Relaxed point defects in GeSi4H2 (Cmcm)

Each is one defect in a periodic cell, named by the atoms that it adds and removes. Nearby atoms may have rearranged, and its site needn't be the most stable one. Unless it was free, the lattice is the bulk crystal's, which may come from another functional.

One Ge vacancy (Ge7H16Si32, charge +2), relaxed in r2SCAN+rVV10:
55
Lattice="0 -5.4372 -7.765 0 5.4372 -7.765 11.7683 -2.7186 0" pbc="T T T"
Si 8.453 -1.967 -14.556
H 5.093 -1.282 -12.945
Si 7.989 -3.281 -12.664
Si 3.816 -0.554 -12.666
Si 2.062 -2.099 -12.636
Ge 0.02 -0.901 -12.436
H 5.08 -3.971 -10.804
Si 2.022 -3.408 -10.659
Si 9.757 -0.661 -10.702
Ge -0.001 0.804 -10.742
Si 2.014 2.046 -10.696
Si 7.899 -2.11 -10.635
H 6.688 -1.232 -10.616
Si 3.869 0.594 -10.622
H 5.073 1.477 -10.546
Ge 0.02 4.562 -8.891
Ge 11.759 -3.433 -8.821
Si 9.838 -4.795 -8.715
H 6.697 -4.362 -8.698
Si 7.893 -3.464 -8.696
Si 1.896 -2.101 -8.717
H 5.024 -1.701 -8.733
Si 3.845 -0.785 -8.699
Si 9.753 0.636 -8.709
Si 7.981 2.15 -8.682
Si 2.055 3.349 -8.708
H 6.724 1.389 -8.417
H 7.571 -6.188 -6.791
Si 10.466 -6.113 -6.801
Si 3.308 -4.683 -6.79
Si 1.263 -3.42 -6.803
H 4.151 -3.439 -6.793
Si 7.875 -2.099 -6.794
H 6.696 -1.179 -6.799
Si 9.78 -0.722 -6.794
Si 3.895 0.57 -6.793
Ge 0.01 0.703 -6.8
H 5.098 1.456 -6.797
Si 2.018 1.986 -6.794
H 6.728 1.397 -5.156
Si 9.838 -4.791 -4.88
H 6.693 -4.364 -4.9
Si 7.889 -3.467 -4.895
Si 1.897 -2.096 -4.879
H 5.03 -1.703 -4.866
Si 3.85 -0.788 -4.889
Si 9.746 0.625 -4.871
Ge 11.76 -3.436 -4.788
H 6.684 -1.242 -2.971
Si 3.877 0.581 -2.959
Si 7.894 -2.122 -2.948
Si 9.753 -0.678 -2.887
Ge 0.001 0.793 -2.846
Si 3.823 -0.561 -0.912
H 5.096 -1.291 -0.622

One Ge vacancy (Ge7H16Si32, charge -2), relaxed in r2SCAN+rVV10:
55
Lattice="0 -5.4372 -7.765 0 5.4372 -7.765 11.7683 -2.7186 0" pbc="T T T"
Si 7.948 -1.969 -14.577
H 6.664 -1.195 -14.573
Ge 0.062 -0.651 -13.114
Si 7.942 -3.349 -12.66
Si 1.969 -2.057 -12.621
H 5.067 -1.489 -12.591
Si 3.844 -0.625 -12.63
Ge 0.011 0.711 -10.895
H 5.04 -3.874 -10.673
Si 7.933 -2.043 -10.695
H 6.737 -1.143 -10.694
Si 9.819 -0.635 -10.724
Si 3.827 0.678 -10.657
H 5.035 1.564 -10.654
Si 1.948 2.109 -10.679
Si 1.959 -3.357 -10.628
H 6.702 -4.272 -8.785
Si 7.905 -3.382 -8.765
H 5.06 -1.557 -8.769
Ge 0.003 -0.756 -8.828
H 6.697 1.212 -8.751
Si 9.766 -4.798 -8.68
Si 3.845 -0.683 -8.738
Si 9.806 0.666 -8.723
Si 7.92 2.078 -8.72
Si 1.91 3.427 -8.674
Si 1.982 -2.111 -8.629
Ge 11.702 2.094 -8.222
Si 10.006 -6.271 -6.858
Si 3.833 -4.676 -6.777
H 5.125 -3.908 -6.783
Si 1.773 -3.554 -6.753
Si 7.876 -2.101 -6.798
Ge 11.766 -2.011 -6.792
H 6.692 -1.183 -6.786
Si 9.748 -0.691 -6.801
Si 3.889 0.621 -6.788
H 5.07 1.542 -6.792
Si 2.016 2.028 -6.781
Si 9.797 -4.835 -4.963
Si 7.929 -3.41 -4.851
Si 1.997 -2.087 -4.916
Si 9.849 0.695 -4.899
H 6.728 1.207 -4.862
H 6.718 -4.29 -4.818
H 5.065 -1.554 -4.811
Ge 0 -0.757 -4.762
Si 3.858 -0.67 -4.829
Si 7.943 -2.057 -2.925
H 6.73 -1.179 -2.929
Si 9.814 -0.618 -2.906
Si 3.839 0.667 -2.897
Ge 11.762 -2.008 -2.685
H 5.028 -1.519 -0.961
Si 3.826 -0.627 -0.924

One Ge vacancy (Ge7H16Si32, charge -4), loosely relaxed in r2SCAN+rVV10:
55
Lattice="0 -5.4372 -7.765 0 5.4372 -7.765 11.7683 -2.7186 0" pbc="T T T"
Si 8.026 -1.988 -14.556
H 6.754 -1.189 -14.558
Ge 0.005 -0.415 -13.009
Si 7.969 -3.378 -12.646
Si 1.867 -1.988 -12.603
H 5.034 -1.509 -12.633
Si 3.802 -0.655 -12.646
Ge 0.004 0.661 -10.765
H 5.031 -3.92 -10.694
Si 1.941 -3.357 -10.685
Si 7.969 -2.073 -10.683
H 6.745 -1.208 -10.665
Si 9.83 -0.642 -10.665
Si 3.803 0.645 -10.679
H 5.032 1.508 -10.654
Si 1.944 2.078 -10.663
Ge 11.765 -3.471 -8.77
Si 9.895 0.724 -8.752
H 6.731 -4.238 -8.721
Si 7.976 -3.404 -8.739
H 5.029 -1.525 -8.72
Si 3.785 -0.69 -8.736
H 6.732 1.213 -8.72
Si 7.968 2.067 -8.707
Si 1.876 3.444 -8.749
Si 9.811 -4.87 -8.649
Si 1.949 -2.155 -8.645
Ge 0.001 4.998 -8.372
Si 10.115 -6.329 -6.789
Si 3.752 -4.7 -6.789
H 5.028 -3.902 -6.791
Si 1.655 -3.624 -6.788
Si 7.975 -2.068 -6.795
H 6.744 -1.212 -6.797
Si 9.821 -0.603 -6.791
Si 3.794 0.646 -6.794
Ge 0.001 0.696 -6.801
H 5.023 1.503 -6.796
Si 1.951 2.114 -6.791
Si 9.808 -4.867 -4.935
H 6.731 -4.235 -4.86
Si 1.952 -2.152 -4.936
H 5.03 -1.521 -4.859
H 6.735 1.204 -4.868
Ge 11.765 -3.469 -4.823
Si 7.974 -3.397 -4.848
Si 3.787 -0.683 -4.848
Si 9.907 0.733 -4.837
Si 7.967 -2.065 -2.906
H 6.743 -1.199 -2.92
Si 9.831 -0.637 -2.923
Si 3.804 0.652 -2.908
Ge 0.002 0.661 -2.832
H 5.035 -1.499 -0.951
Si 3.802 -0.647 -0.938

One Ge vacancy (Ge7H16Si32, charge +1, atomic moments summing to 0.5 μB), loosely relaxed in r2SCAN+rVV10:
55
Lattice="0 -5.4372 -7.765 0 5.4372 -7.765 11.7683 -2.7186 0" pbc="T T T"
Si 8.49 -1.976 -14.556
H 5.077 -1.281 -12.962
Si 8.014 -3.303 -12.672
Ge 0.02 -0.833 -12.663
Si 3.79 -0.572 -12.68
Si 2.029 -2.11 -12.631
H 5.072 -3.978 -10.776
Ge 0.001 0.761 -10.811
Si 2.002 -3.404 -10.653
Si 7.911 -2.111 -10.656
Si 9.778 -0.676 -10.707
Si 1.993 2.034 -10.703
H 6.692 -1.244 -10.646
Si 3.855 0.596 -10.645
H 5.066 1.472 -10.576
Ge 11.758 -3.396 -8.85
H 5.016 -1.69 -8.751
Si 9.846 -4.783 -8.718
H 6.706 -4.352 -8.712
Si 7.902 -3.454 -8.707
Si 1.889 -2.082 -8.719
Si 3.839 -0.771 -8.712
Si 9.776 0.614 -8.716
Si 8.007 2.133 -8.674
Si 2.034 3.326 -8.715
Ge 0.022 4.59 -8.72
H 6.74 1.387 -8.411
H 7.585 -6.214 -6.792
Si 10.471 -6.08 -6.799
Si 3.272 -4.683 -6.791
H 4.152 -3.463 -6.793
Si 1.264 -3.38 -6.801
Si 7.872 -2.107 -6.793
H 6.688 -1.194 -6.794
Si 9.77 -0.728 -6.789
Si 3.897 0.565 -6.792
Ge 0.007 0.694 -6.793
H 5.097 1.452 -6.794
Si 2.025 1.979 -6.79
H 6.743 1.391 -5.162
Si 9.847 -4.782 -4.871
H 6.705 -4.356 -4.882
Si 7.901 -3.457 -4.882
Si 1.887 -2.083 -4.871
Si 3.84 -0.775 -4.874
Si 9.78 0.611 -4.862
H 5.018 -1.693 -4.843
Ge 11.759 -3.4 -4.744
Si 7.908 -2.12 -2.928
H 6.689 -1.254 -2.942
Si 9.77 -0.68 -2.883
Si 3.858 0.587 -2.938
Ge 0.001 0.766 -2.771
Si 3.796 -0.574 -0.902
H 5.078 -1.288 -0.611

One Ge vacancy (Ge7H16Si32, charge -1, atomic moments summing to 0.4 μB), loosely relaxed in r2SCAN+rVV10:
55
Lattice="0 -5.4372 -7.765 0 5.4372 -7.765 11.7683 -2.7186 0" pbc="T T T"
Si 8.221 -1.965 -14.558
H 7.07 -1.003 -14.563
Ge 0.006 -0.749 -13.047
H 5.064 -1.402 -12.781
Si 7.993 -3.346 -12.659
Si 3.797 -0.612 -12.668
Si 1.964 -2.094 -12.638
Ge 0 0.711 -10.927
H 5.047 -3.925 -10.699
Si 7.936 -2.077 -10.679
H 6.718 -1.207 -10.7
Si 9.813 -0.652 -10.72
Si 3.835 0.644 -10.676
H 5.044 1.528 -10.656
Si 1.957 2.064 -10.719
Si 1.963 -3.373 -10.635
Ge 11.757 -3.422 -8.875
H 6.689 -4.297 -8.767
H 5.052 -1.602 -8.799
Si 9.8 -4.777 -8.684
Si 7.893 -3.41 -8.738
Si 1.946 -2.058 -8.689
Si 3.859 -0.703 -8.745
Si 9.829 0.626 -8.711
Si 7.99 2.087 -8.69
Si 1.969 3.342 -8.71
H 6.741 1.267 -8.597
Ge 0.016 4.686 -8.319
Si 10.242 -6.132 -6.795
Si 3.556 -4.662 -6.793
H 4.718 -3.707 -6.796
Si 1.524 -3.419 -6.803
Si 7.859 -2.106 -6.792
Ge 11.767 -2.033 -6.793
H 6.68 -1.185 -6.787
Si 9.751 -0.726 -6.79
Si 3.905 0.59 -6.791
H 5.078 1.516 -6.787
Si 2.024 1.983 -6.791
H 6.742 1.275 -4.983
Si 9.804 -4.775 -4.903
Si 7.894 -3.417 -4.851
Si 1.938 -2.063 -4.904
Si 9.826 0.622 -4.866
H 6.691 -4.307 -4.827
H 5.047 -1.61 -4.792
Si 3.853 -0.712 -4.843
Ge 11.759 -3.422 -4.715
Si 7.932 -2.087 -2.907
H 6.711 -1.222 -2.895
Si 9.804 -0.656 -2.865
Si 3.833 0.635 -2.911
Ge 0 0.712 -2.655
Si 3.802 -0.615 -0.916
H 5.066 -1.408 -0.797

One Ge vacancy (Ge7H16Si32, charge -3, atomic moments summing to 0.5 μB), relaxed in r2SCAN+rVV10:
55
Lattice="0 -5.4372 -7.765 0 5.4372 -7.765 11.7683 -2.7186 0" pbc="T T T"
Si 7.979 -1.977 -14.564
H 6.693 -1.204 -14.565
Ge 0.015 -0.537 -13.067
Si 7.951 -3.366 -12.654
Si 1.913 -2.019 -12.615
H 5.053 -1.496 -12.607
Si 3.824 -0.641 -12.639
Ge 0.006 0.693 -10.832
H 5.035 -3.896 -10.678
Si 1.952 -3.353 -10.658
Si 7.949 -2.056 -10.691
H 6.741 -1.17 -10.689
Si 9.822 -0.635 -10.693
Si 3.821 0.663 -10.672
H 5.036 1.543 -10.657
Si 1.951 2.09 -10.678
H 6.717 -4.256 -8.765
Ge 11.766 -3.47 -8.8
Si 7.939 -3.39 -8.753
H 5.046 -1.544 -8.755
Si 9.786 -4.835 -8.659
Si 3.821 -0.681 -8.74
Si 9.849 0.695 -8.733
H 6.712 1.214 -8.737
Si 7.942 2.074 -8.711
Si 1.907 3.421 -8.717
Si 1.972 -2.125 -8.642
Ge 11.755 2.163 -8.313
Si 10.043 -6.288 -6.809
Si 3.802 -4.688 -6.783
H 5.094 -3.917 -6.786
Si 1.735 -3.578 -6.783
Si 7.921 -2.086 -6.796
H 6.716 -1.196 -6.788
Si 9.781 -0.65 -6.793
Si 3.845 0.63 -6.789
Ge 0 0.703 -6.796
H 5.049 1.523 -6.79
Si 1.987 2.069 -6.784
Si 9.796 -4.842 -4.943
Si 1.974 -2.119 -4.93
Si 9.869 0.707 -4.862
H 6.725 1.206 -4.864
H 6.726 -4.269 -4.832
Ge 11.767 -3.47 -4.79
Si 7.946 -3.4 -4.845
H 5.047 -1.544 -4.824
Si 3.824 -0.679 -4.836
Si 7.95 -2.059 -2.912
H 6.733 -1.186 -2.925
Si 9.817 -0.629 -2.909
Si 3.821 0.66 -2.901
Ge 11.766 -2.026 -2.757
H 5.036 -1.509 -0.957
Si 3.818 -0.638 -0.931

One Si vacancy (Ge8H16Si31, charge -2), loosely relaxed in r2SCAN+rVV10:
55
Lattice="0 -5.4372 -7.765 0 5.4372 -7.765 11.7683 -2.7186 0" pbc="T T T"
Si 8.012 -2.138 -14.571
H 6.8 -1.261 -14.589
H 4.835 -0.8 -13.294
Si 3.523 -0.238 -12.831
Si 7.939 -3.476 -12.638
Ge 11.759 -3.491 -12.645
Si 2.006 -2.032 -12.647
Si 2.031 -3.372 -10.732
Si 7.965 -2.157 -10.695
H 6.756 -1.276 -10.703
Si 9.86 -0.767 -10.676
Ge 0.097 0.636 -10.651
Si 3.872 0.614 -10.669
H 5.089 1.496 -10.669
H 5.074 -3.927 -10.646
Si 2.047 2.063 -10.611
Si 3.899 -0.752 -8.756
Si 9.88 -4.873 -8.745
H 6.779 -4.359 -8.724
Si 7.989 -3.48 -8.747
Si 2.107 -2.266 -8.654
H 5.162 -1.555 -8.732
Ge 0.132 -0.862 -8.714
Si 9.819 0.565 -8.743
H 6.709 1.105 -8.72
Ge 11.754 1.94 -8.712
Si 7.94 1.953 -8.734
Si 2.007 3.402 -8.694
Si 3.511 -5.669 -8.508
H 4.822 -6.201 -8.009
Si 9.924 -6.192 -6.798
Ge 0.225 -4.721 -6.801
Si 2.731 -3.892 -6.787
H 4.151 -3.29 -6.804
Si 7.99 -2.154 -6.804
H 6.78 -1.276 -6.816
Si 9.869 -0.763 -6.801
Ge 0.095 0.634 -6.795
Si 3.889 0.573 -6.792
H 5.094 1.468 -6.799
Si 2.04 2.032 -6.787
Si 9.881 -4.866 -4.856
H 6.779 -4.366 -4.896
Si 7.984 -3.479 -4.863
Si 2.123 -2.265 -4.923
Ge 0.139 -0.865 -4.881
Si 9.819 0.569 -4.862
H 6.706 1.116 -4.887
H 5.176 -1.537 -4.826
Si 3.91 -0.738 -4.817
Si 7.961 -2.162 -2.91
H 6.748 -1.286 -2.908
Si 9.857 -0.767 -2.929
Ge 0.092 0.629 -2.941
Si 3.862 0.624 -2.9

One Si vacancy (Ge8H16Si31, charge -1, atomic moments summing to 0.4 μB), loosely relaxed in r2SCAN+rVV10:
55
Lattice="0 -5.4372 -7.765 0 5.4372 -7.765 11.7683 -2.7186 0" pbc="T T T"
Si 8.011 -2.14 -14.566
H 6.812 -1.245 -14.575
H 4.844 -0.78 -13.33
Si 3.534 -0.258 -12.833
Si 1.997 -2.034 -12.658
Si 7.933 -3.477 -12.635
Ge 11.751 -3.491 -12.643
H 5.095 -3.931 -10.653
Si 2.029 -3.377 -10.731
Si 7.958 -2.162 -10.691
H 6.757 -1.268 -10.701
Si 9.853 -0.767 -10.668
Si 3.871 0.645 -10.679
H 5.098 1.506 -10.685
Ge 0.087 0.625 -10.643
Si 2.031 2.056 -10.616
H 5.185 -1.552 -8.753
Si 3.929 -0.742 -8.758
Si 9.873 -4.878 -8.746
H 6.775 -4.373 -8.714
Si 7.979 -3.486 -8.743
Si 2.12 -2.235 -8.676
Ge 0.118 -0.871 -8.706
Si 9.812 0.567 -8.738
H 6.704 1.106 -8.713
Ge 11.749 1.944 -8.712
Si 7.933 1.958 -8.731
Si 1.994 3.4 -8.689
Si 3.535 -5.703 -8.52
H 4.844 -6.21 -8.006
Si 9.921 -6.188 -6.799
Ge 0.215 -4.726 -6.793
Si 2.728 -3.911 -6.796
H 4.142 -3.307 -6.802
Si 7.984 -2.161 -6.8
H 6.776 -1.28 -6.807
Si 9.859 -0.761 -6.798
Ge 0.084 0.633 -6.8
Si 3.915 0.59 -6.793
H 5.116 1.484 -6.794
Si 2.04 2.016 -6.789
Si 9.873 -4.875 -4.856
H 6.775 -4.376 -4.889
Si 7.976 -3.485 -4.857
Si 2.119 -2.232 -4.899
Ge 0.12 -0.864 -4.888
Si 9.813 0.568 -4.859
H 6.705 1.108 -4.886
H 5.19 -1.542 -4.815
Si 3.93 -0.739 -4.826
Si 7.955 -2.163 -2.909
H 6.752 -1.272 -2.901
Si 9.85 -0.77 -2.93
Ge 0.088 0.628 -2.941
Si 3.867 0.647 -2.901

One H vacancy (Ge8H15Si32, charge -1), loosely relaxed in r2SCAN+rVV10:
55
Lattice="0 -5.4372 -7.765 0 5.4372 -7.765 11.7683 -2.7186 0" pbc="T T T"
Si 7.886 -2.057 -14.561
H 6.679 -1.171 -14.56
Si 3.867 -0.589 -12.711
Si 7.888 -3.388 -12.622
Ge 11.767 -3.447 -12.63
Si 2.003 -2.032 -12.628
H 5.036 -1.527 -12.616
H 5.047 -3.885 -10.684
Si 1.99 -3.375 -10.69
Si 7.891 -2.063 -10.679
H 6.694 -1.168 -10.681
Si 9.784 -0.675 -10.671
Si 3.856 0.645 -10.704
Ge 0.008 0.718 -10.675
H 5.046 1.555 -10.668
Si 1.988 2.062 -10.665
H 6.685 -4.301 -8.765
Si 3.855 -0.668 -8.751
Si 9.777 -4.784 -8.74
Ge 11.767 -3.459 -8.732
Si 7.877 -3.399 -8.745
Si 1.98 -2.084 -8.723
H 5.06 -1.553 -8.744
Si 9.779 0.656 -8.731
H 6.687 1.155 -8.736
Si 7.887 2.049 -8.735
Ge 11.766 1.99 -8.726
Si 2.002 3.401 -8.727
Si 9.789 -6.109 -6.796
Ge 0.032 -4.695 -6.795
Si 4.152 -4.582 -6.795
Si 2.088 -3.441 -6.794
Si 7.862 -2.081 -6.797
Ge 11.765 -1.995 -6.798
H 6.675 -1.173 -6.798
Si 9.762 -0.688 -6.796
Si 3.855 0.647 -6.795
H 5.052 1.548 -6.795
Si 1.977 2.062 -6.793
Si 9.777 -4.783 -4.853
Si 1.98 -2.084 -4.868
Ge -0.001 -0.738 -4.859
Si 9.778 0.655 -4.861
H 6.687 1.157 -4.854
H 6.681 -4.296 -4.837
Si 7.876 -3.398 -4.849
H 5.06 -1.555 -4.846
Si 3.855 -0.669 -4.839
Si 7.889 -2.063 -2.912
H 6.693 -1.166 -2.909
Si 9.783 -0.676 -2.919
Si 3.856 0.643 -2.883
Ge 0.009 0.72 -2.914
H 5.036 -1.528 -0.969
Si 3.866 -0.591 -0.877

One interstitial Ge atom (Ge9H16Si32, charge +4), relaxed in r2SCAN+rVV10:
57
Lattice="0 -5.4372 -7.765 0 5.4372 -7.765 11.7683 -2.7186 0" pbc="T T T"
Ge 10.604 -2.53 -14.74
Ge 1.26 0.079 -14.735
Si 7.45 -2.025 -14.53
H 6.153 -1.292 -14.458
Ge 11.749 -3.541 -12.59
Si 7.774 -3.329 -12.591
Si 2.102 -2.066 -12.583
Si 3.962 -0.596 -12.565
H 5.085 -1.551 -12.322
H 5.11 -3.764 -10.729
Si 9.756 -0.622 -10.667
H 5.074 1.719 -10.655
Si 1.988 2.107 -10.667
Si 2.051 -3.379 -10.632
Si 7.84 -1.982 -10.64
Ge 11.76 -1.927 -10.626
H 6.681 -1.043 -10.612
Si 3.916 0.775 -10.624
H 6.691 -4.335 -8.831
Si 7.834 -3.369 -8.756
H 5.124 -1.564 -8.79
H 6.564 1.118 -8.825
Si 9.742 -4.746 -8.74
Si 2.054 -2.017 -8.724
Ge 0.009 -0.774 -8.743
Si 3.963 -0.627 -8.742
Si 7.656 2.136 -8.746
Si 9.609 0.765 -8.592
Si 2.111 3.535 -8.542
Ge 11.763 -1.928 -6.891
Si 9.28 -5.978 -6.781
Si 4.324 -4.749 -6.766
Si 2.473 -3.275 -6.777
Si 7.8 -2.082 -6.798
H 6.641 -1.137 -6.784
Si 9.716 -0.704 -6.758
Si 3.959 0.67 -6.793
H 5.108 1.633 -6.759
H 5.607 -3.997 -6.724
Si 2.032 2.018 -6.736
Ge 0.006 -0.72 -5.009
Si 3.958 -0.646 -4.856
Si 9.768 -4.725 -4.823
H 6.713 -4.361 -4.758
Si 7.835 -3.375 -4.838
Si 2.016 -1.996 -4.824
H 5.099 -1.609 -4.839
Si 9.638 0.65 -4.842
H 6.629 1.159 -4.67
Ge 11.764 -1.87 -3.135
H 6.652 -1.059 -3.012
Si 7.799 -2.013 -2.936
Si 9.714 -0.656 -2.888
Si 3.969 0.708 -2.941
Ge 11.725 -3.482 -1.327
H 5.156 -1.625 -1.106
Si 4.092 -0.583 -0.992

One interstitial Ge atom (Ge9H16Si32, charge -2), loosely relaxed in r2SCAN+rVV10:
57
Lattice="0 -5.4372 -7.765 0 5.4372 -7.765 11.7683 -2.7186 0" pbc="T T T"
H 6.612 -1.289 -14.572
Si 7.871 -2.102 -14.546
Ge 11.697 -3.5 -12.67
Si 3.806 -0.78 -12.667
Si 7.884 -3.439 -12.616
Si 1.91 -2.117 -12.643
H 4.955 -1.741 -12.602
Si 1.895 -3.388 -10.675
Si 7.916 -2.101 -10.687
H 6.706 -1.222 -10.74
Si 9.812 -0.724 -10.694
Si 3.876 0.57 -10.731
Ge 0.022 0.654 -10.71
H 5.114 1.412 -10.698
Si 2.026 1.992 -10.734
H 4.987 -3.771 -10.556
H 6.707 -4.391 -8.884
H 5.156 -1.522 -8.865
Si 3.897 -0.725 -8.76
Si 1.947 3.331 -8.812
Si 9.78 -4.797 -8.745
Si 7.844 -3.427 -8.745
Si 1.993 -2.123 -8.719
Ge 0.025 -0.776 -8.731
Si 9.781 0.549 -8.711
H 6.689 1.13 -8.726
Ge 11.726 1.933 -8.744
Si 7.92 1.981 -8.706
Si 3.896 -4.953 -6.857
H 4.365 -2.038 -6.921
Si 3.879 0.707 -6.878
H 5.052 1.64 -6.932
Si 1.964 2.039 -6.851
Ge 11.729 -7.445 -6.831
Si 9.744 -6.121 -6.792
Si 2.038 -3.523 -6.827
H 6.836 -0.967 -6.786
Si 9.742 -0.855 -6.799
Ge 0.03 0.652 -6.776
Si 7.681 -2.204 -6.734
Ge 5.057 -3.111 -5.912
Si 2.313 -2.177 -4.924
Ge 0.185 -0.861 -4.871
Si 3.938 -0.482 -4.868
Si 9.738 0.555 -4.894
Si 9.9 -4.808 -4.844
Si 7.967 -3.489 -4.805
H 6.635 1.173 -4.836
H 6.946 -4.573 -4.654
H 5.316 -1.064 -4.738
Si 7.924 -2.148 -2.887
Ge 11.754 -2.085 -2.943
H 6.704 -1.284 -2.883
Si 9.78 -0.728 -2.919
Si 3.804 0.753 -2.905
H 5.007 -1.649 -1.234
Si 3.835 -0.73 -1.08

One interstitial Ge atom (Ge9H16Si32, charge -4), loosely relaxed in r2SCAN+rVV10:
57
Lattice="0 -5.4372 -7.765 0 5.4372 -7.765 11.7683 -2.7186 0" pbc="T T T"
Si 7.989 -2.277 -14.564
H 6.652 -1.603 -14.606
H 5.139 -1.644 -12.67
Si 8.064 -3.579 -12.611
Si 2.04 -2.04 -12.589
Si 3.974 -0.714 -12.592
Ge 0.137 -0.593 -12.515
Si 8.493 -0.07 -10.935
Si 7.766 -2.276 -10.705
H 6.283 -2.047 -10.693
Si 2.115 1.932 -10.655
H 5.189 -3.992 -10.642
Si 2.09 -3.361 -10.634
Ge 11.672 -1.784 -10.561
Si 4.025 0.593 -10.638
H 5.28 1.403 -10.582
Si 9.917 0.432 -8.922
H 6.837 1.188 -8.815
Si 8.134 1.943 -8.782
Ge 0.084 4.584 -8.776
Ge 0.155 -0.725 -8.735
Si 3.942 -0.698 -8.666
Si 2.095 3.289 -8.747
Si 9.923 -4.781 -8.644
Si 8.067 -3.351 -8.638
Si 2.079 -2.121 -8.643
H 5.161 -1.557 -8.59
H 6.859 -4.231 -8.501
H 6.999 -0.719 -7.319
Ge 11.751 -7.493 -6.853
Si 8.016 -1.739 -6.903
H 5.115 -3.916 -6.794
Si 10.011 -0.563 -6.802
Si 3.932 0.669 -6.757
Si 9.702 -6.11 -6.741
Si 3.917 -4.811 -6.749
Si 2.016 -3.462 -6.733
Ge 0.096 0.644 -6.746
H 5.17 1.511 -6.748
Si 2.051 2.043 -6.749
Si 7.974 -4.984 -5.393
Si 7.575 -2.789 -4.888
H 6.976 0.814 -4.92
H 6.093 -2.974 -4.821
Si 2.092 -2.116 -4.793
H 5.169 -1.424 -4.828
Ge 0.069 -0.785 -4.779
Si 3.904 -0.645 -4.825
Si 10.039 0.633 -4.803
Ge 10.453 -5.528 -4.516
Si 3.929 0.639 -2.869
Ge 0.15 0.686 -2.867
Si 8.071 -1.912 -2.774
Si 9.996 -0.616 -2.831
H 7.008 -0.908 -2.415
H 5.176 -1.506 -0.946
Si 3.923 -0.69 -0.931

One interstitial Ge atom (Ge9H16Si32, charge +1, atomic moments summing to 0.4 μB), loosely relaxed in r2SCAN+rVV10:
57
Lattice="0 -5.4372 -7.765 0 5.4372 -7.765 11.7683 -2.7186 0" pbc="T T T"
Si 7.841 -2.08 -14.569
H 6.642 -1.185 -14.571
Ge 11.74 -3.457 -12.639
Si 7.855 -3.402 -12.627
Si 1.947 -2.099 -12.612
H 5.069 -1.616 -12.621
Si 3.851 -0.751 -12.59
Si 1.945 -3.412 -10.677
Si 7.847 -2.055 -10.699
Ge 11.731 -2.017 -10.698
H 6.645 -1.163 -10.707
Si 9.746 -0.671 -10.687
Si 3.867 0.678 -10.738
H 5.077 1.558 -10.723
Si 1.948 2.023 -10.694
H 5.071 -3.869 -10.637
H 5.069 -1.536 -8.912
Si 1.939 -2.076 -8.751
Si 3.812 -0.65 -8.797
H 6.667 1.123 -8.765
Si 1.947 3.337 -8.76
Si 9.728 -4.781 -8.738
H 6.633 -4.232 -8.692
Ge 11.724 -3.458 -8.744
Si 7.845 -3.348 -8.74
Si 9.761 0.653 -8.742
Si 7.857 2.033 -8.746
Ge 11.741 1.979 -8.734
Ge 11.74 -7.431 -6.804
Si 9.731 -6.117 -6.803
Si 3.76 -4.961 -6.802
H 5.114 -4.22 -6.793
Si 1.992 -3.395 -6.802
Ge 4.977 -2.208 -6.815
Si 7.924 -2 -6.803
H 6.915 -0.857 -6.804
Si 9.849 -0.666 -6.801
Si 3.913 0.643 -6.803
Ge 0.029 0.701 -6.807
H 5.147 1.485 -6.811
Si 1.997 2.03 -6.803
Si 9.731 -4.779 -4.871
H 6.634 -4.232 -4.916
Ge 11.724 -3.453 -4.862
Si 7.846 -3.348 -4.868
Si 1.945 -2.072 -4.855
Si 9.759 0.655 -4.863
Si 3.819 -0.643 -4.806
H 6.663 1.127 -4.84
H 5.077 -1.521 -4.698
Si 7.846 -2.056 -2.907
Ge 11.732 -2.015 -2.905
H 6.641 -1.168 -2.899
Si 9.744 -0.673 -2.92
Si 3.865 0.682 -2.865
H 5.069 -1.615 -0.987
Si 3.85 -0.751 -1.013

One interstitial Ge atom (Ge9H16Si32, charge -1, atomic moments summing to 0.4 μB), loosely relaxed in r2SCAN+rVV10:
57
Lattice="0 -5.4372 -7.765 0 5.4372 -7.765 11.7683 -2.7186 0" pbc="T T T"
Si 7.862 -2.106 -14.566
H 6.625 -1.265 -14.583
Ge 11.715 -3.494 -12.651
Si 7.874 -3.435 -12.627
Si 1.912 -2.136 -12.63
H 4.978 -1.715 -12.603
Si 3.802 -0.789 -12.645
Si 1.899 -3.396 -10.653
Si 7.911 -2.096 -10.696
H 6.718 -1.197 -10.719
Si 9.815 -0.723 -10.702
Si 3.867 0.581 -10.725
Ge 0.024 0.659 -10.702
H 5.095 1.44 -10.727
Si 2.012 1.999 -10.729
H 4.991 -3.786 -10.582
H 5.144 -1.524 -8.883
H 6.697 -4.342 -8.824
Si 7.875 -3.421 -8.755
Si 3.897 -0.713 -8.76
Si 1.962 3.329 -8.801
Si 9.776 -4.812 -8.742
Si 1.994 -2.112 -8.706
Ge 0.017 -0.778 -8.74
Si 9.783 0.582 -8.739
H 6.686 1.101 -8.724
Ge 11.747 1.942 -8.743
Si 7.896 1.982 -8.731
H 4.414 -2.071 -6.911
Si 3.89 0.686 -6.853
H 5.063 1.618 -6.888
Ge 11.726 -7.459 -6.814
Si 9.747 -6.141 -6.794
Si 3.836 -4.952 -6.833
Si 2.001 -3.501 -6.803
Si 7.861 -2.158 -6.771
H 6.824 -1.08 -6.774
Si 9.794 -0.772 -6.808
Ge 0.027 0.661 -6.801
Si 1.977 2.024 -6.845
Ge 5.14 -3.168 -6.005
Si 9.9 -4.803 -4.857
Si 2.148 -2.108 -4.895
Ge 0.127 -0.799 -4.872
Si 9.75 0.583 -4.879
Si 7.965 -3.5 -4.847
Si 3.907 -0.52 -4.847
H 6.647 1.146 -4.837
H 6.993 -4.631 -4.748
H 5.261 -1.136 -4.702
Si 7.889 -2.157 -2.921
Ge 11.737 -2.07 -2.931
H 6.672 -1.291 -2.921
Si 9.756 -0.725 -2.918
Si 3.809 0.736 -2.892
H 5.036 -1.624 -1.163
Si 3.845 -0.724 -1.054
